Relaxed structures: Fm-3m KF(100) on R-3m SrCN2(01-12)

6 cells of KF(100) on 4 of SrCN2(01-12), with [001] along [01-1-1]; the film is strained by +4.9% and −0.1% in the plane and −0.6% along its normal. The learned potential PET-MAD placed the film on the substrate, for up to three pairs of terminations. DFT then relaxed up to 6 Å on each side of the interface, with the rest of the substrate held and the rest of the film rigid, and the same atoms of each slab alone.

The interface (24 C, 42 F, 42 K, 48 N and 24 Sr atoms), relaxed in r2SCAN+rVV10:
180
Lattice="0 5.533 0 -15.8087 0 0 0 0 48" pbc="T T F"
N -15.807 2.302 6.878
N -11.855 2.302 6.878
N -7.903 2.302 6.878
N -3.95 2.302 6.878
C -15.806 1.136 7.231
C -11.854 1.136 7.231
C -7.902 1.136 7.231
C -3.95 1.136 7.231
Sr -13.829 3.843 7.275
Sr -9.877 3.843 7.275
Sr -5.925 3.843 7.275
Sr -1.973 3.843 7.275
N -15.805 5.491 7.614
N -11.853 5.491 7.614
N -7.901 5.491 7.614
N -3.949 5.491 7.614
N -13.834 3.756 9.839
N -9.881 3.756 9.839
N -5.929 3.756 9.839
N -1.977 3.756 9.839
C -13.834 2.625 10.314
C -9.882 2.625 10.314
C -5.929 2.625 10.314
C -1.977 2.625 10.314
Sr -11.856 5.396 10.275
Sr -7.904 5.396 10.275
Sr -3.952 5.396 10.275
Sr 0.001 5.396 10.275
N -13.833 1.496 10.794
N -9.881 1.496 10.794
N -5.929 1.496 10.794
N -1.977 1.496 10.794
N -11.857 5.188 12.908
N -7.904 5.188 12.908
N -3.952 5.188 12.908
N 0 5.188 12.908
Sr -13.833 1.298 13.416
Sr -9.88 1.298 13.416
Sr -5.928 1.298 13.416
Sr -1.976 1.298 13.416
C -11.857 4.065 13.416
C -7.904 4.065 13.416
C -3.952 4.065 13.416
C 0 4.065 13.416
N -11.857 2.942 13.924
N -7.904 2.942 13.924
N -3.952 2.942 13.924
N 0 2.942 13.924
N -13.833 1.066 16.026
N -9.88 1.066 16.026
N -5.928 1.066 16.026
N -1.976 1.066 16.026
Sr -11.857 2.71 16.534
Sr -7.904 2.71 16.534
Sr -3.952 2.71 16.534
Sr 0 2.71 16.534
C -13.833 5.476 16.534
C -9.88 5.476 16.534
C -5.928 5.476 16.534
C -1.976 5.476 16.534
N -13.833 4.354 17.042
N -9.88 4.354 17.042
N -5.928 4.354 17.042
N -1.976 4.354 17.042
N -7.944 2.41 19.141
N -3.909 2.41 19.14
N -15.771 2.602 19.14
N -11.89 2.602 19.139
C -15.8 1.429 19.505
C -11.861 1.429 19.506
C -7.904 1.271 19.599
C -3.949 1.271 19.599
Sr -9.897 4.134 19.622
Sr -1.956 4.134 19.621
Sr -5.926 3.989 19.668
Sr -13.83 4.204 19.735
N -11.828 0.276 19.917
N -0.023 0.275 19.914
N -7.864 0.13 20.056
N -3.988 0.13 20.057
N -5.922 3.842 22.405
N -10.31 4.357 22.354
N -1.536 4.36 22.353
Sr -11.766 0.981 22.463
Sr -0.08 0.985 22.459
N -13.826 2.554 22.547
C -9.836 3.22 22.476
C -2.009 3.222 22.473
N -9.37 2.092 22.562
N -2.475 2.094 22.557
C -13.828 3.783 22.616
N -13.83 5.01 22.601
Sr -7.942 5.506 22.629
Sr -3.904 5.509 22.629
C -5.923 2.642 22.716
N -5.925 1.459 23.022
F -11.313 1.476 24.974
F -0.526 1.482 24.972
F -8.451 4.926 25.054
F -3.379 4.93 25.053
K -8.407 2.146 25.248
K -11.284 4.313 25.16
K -0.545 4.318 25.156
K -3.407 2.146 25.251
K -13.823 1.615 25.372
K -5.914 4.934 25.452
F -13.819 4.298 25.612
F -5.907 2.382 25.756
K -11.197 1.722 27.854
K -0.625 1.724 27.856
F -8.596 1.893 27.899
F -3.225 1.894 27.902
F -11.135 4.49 27.862
F -0.688 4.493 27.861
K -8.536 4.668 27.884
K -3.287 4.67 27.883
F -13.816 1.71 27.988
K -13.815 4.493 28.036
F -5.911 4.773 28.025
K -5.91 1.94 28.102
K -13.815 1.814 30.571
F -11.18 1.814 30.571
K -8.545 1.814 30.571
F -5.91 1.814 30.571
K -3.276 1.814 30.571
F -0.641 1.814 30.571
F -13.815 4.581 30.571
K -11.18 4.581 30.571
F -8.545 4.581 30.571
K -5.91 4.581 30.571
F -3.276 4.581 30.571
K -0.641 4.581 30.571
F -13.815 1.814 33.194
K -11.18 1.814 33.194
F -8.545 1.814 33.194
K -5.91 1.814 33.194
F -3.276 1.814 33.194
K -0.641 1.814 33.194
K -13.815 4.581 33.194
F -11.18 4.581 33.194
K -8.545 4.581 33.194
F -5.91 4.581 33.194
K -3.276 4.581 33.194
F -0.641 4.581 33.194
K -13.815 1.814 35.817
F -11.18 1.814 35.817
K -8.545 1.814 35.817
F -5.91 1.814 35.817
K -3.276 1.814 35.817
F -0.641 1.814 35.817
F -13.815 4.581 35.817
K -11.18 4.581 35.817
F -8.545 4.581 35.817
K -5.91 4.581 35.817
F -3.276 4.581 35.817
K -0.641 4.581 35.817
K -11.171 1.823 38.443
K -5.902 1.823 38.443
K -0.632 1.823 38.443
K -13.806 4.589 38.443
K -8.536 4.589 38.443
K -3.267 4.589 38.443
F -13.814 1.814 38.455
F -8.544 1.814 38.455
F -3.275 1.814 38.455
F -11.179 4.581 38.455
F -5.909 4.581 38.455
F -0.64 4.581 38.455
F -11.182 1.811 41.048
F -5.912 1.811 41.048
F -0.643 1.811 41.048
F -13.817 4.578 41.048
F -8.547 4.578 41.048
F -3.278 4.578 41.048
K -13.816 1.815 41.069
K -8.546 1.815 41.069
K -3.277 1.815 41.069
K -11.181 4.581 41.069
K -5.911 4.581 41.069
K -0.642 4.581 41.069

The strained slab of Fm-3m KF(100) alone (42 F and 42 K atoms), relaxed in r2SCAN+rVV10:
84
Lattice="0 5.533 0 -15.8087 0 0 0 0 28.8" pbc="T T F"
K -13.806 1.807 6.526
F -11.171 1.806 6.544
K -8.536 1.807 6.526
F -5.902 1.806 6.544
K -3.266 1.807 6.526
F -0.632 1.806 6.544
F -13.806 4.573 6.544
K -11.171 4.574 6.526
F -8.536 4.573 6.544
K -5.901 4.574 6.526
F -3.267 4.573 6.544
K -0.632 4.574 6.526
F -13.806 1.807 9.145
F -8.537 1.807 9.145
F -3.267 1.807 9.145
F -11.171 4.574 9.145
F -5.902 4.574 9.145
F -0.632 4.574 9.145
K -11.17 1.807 9.154
K -5.901 1.807 9.154
K -0.631 1.807 9.154
K -13.805 4.574 9.154
K -8.536 4.574 9.154
K -3.266 4.574 9.154
K -13.805 1.807 11.777
F -11.17 1.807 11.777
K -8.535 1.807 11.777
F -5.901 1.807 11.777
K -3.266 1.807 11.777
F -0.631 1.807 11.777
F -13.805 4.573 11.777
K -11.17 4.573 11.777
F -8.535 4.573 11.777
K -5.901 4.573 11.777
F -3.266 4.573 11.777
K -0.631 4.573 11.777
F -13.805 1.807 14.4
K -11.17 1.807 14.4
F -8.535 1.807 14.4
K -5.901 1.807 14.4
F -3.266 1.807 14.4
K -0.631 1.807 14.4
K -13.805 4.573 14.4
F -11.17 4.573 14.4
K -8.535 4.573 14.4
F -5.901 4.573 14.4
K -3.266 4.573 14.4
F -0.631 4.573 14.4
K -13.805 1.807 17.023
F -11.17 1.807 17.023
K -8.535 1.807 17.023
F -5.901 1.807 17.023
K -3.266 1.807 17.023
F -0.631 1.807 17.023
F -13.805 4.573 17.023
K -11.17 4.573 17.023
F -8.535 4.573 17.023
K -5.901 4.573 17.023
F -3.266 4.573 17.023
K -0.631 4.573 17.023
K -11.161 1.815 19.649
K -5.892 1.815 19.649
K -0.622 1.815 19.649
K -13.796 4.582 19.649
K -8.526 4.582 19.649
K -3.257 4.582 19.649
F -13.804 1.807 19.661
F -8.534 1.807 19.661
F -3.265 1.807 19.661
F -11.169 4.573 19.661
F -5.899 4.573 19.661
F -0.63 4.573 19.661
K -13.806 1.807 22.274
F -11.172 1.804 22.253
K -8.536 1.807 22.274
F -5.903 1.804 22.253
K -3.267 1.807 22.274
F -0.633 1.804 22.253
F -13.807 4.57 22.253
K -11.171 4.574 22.274
F -8.537 4.57 22.253
K -5.901 4.574 22.274
F -3.268 4.57 22.253
K -0.632 4.574 22.274
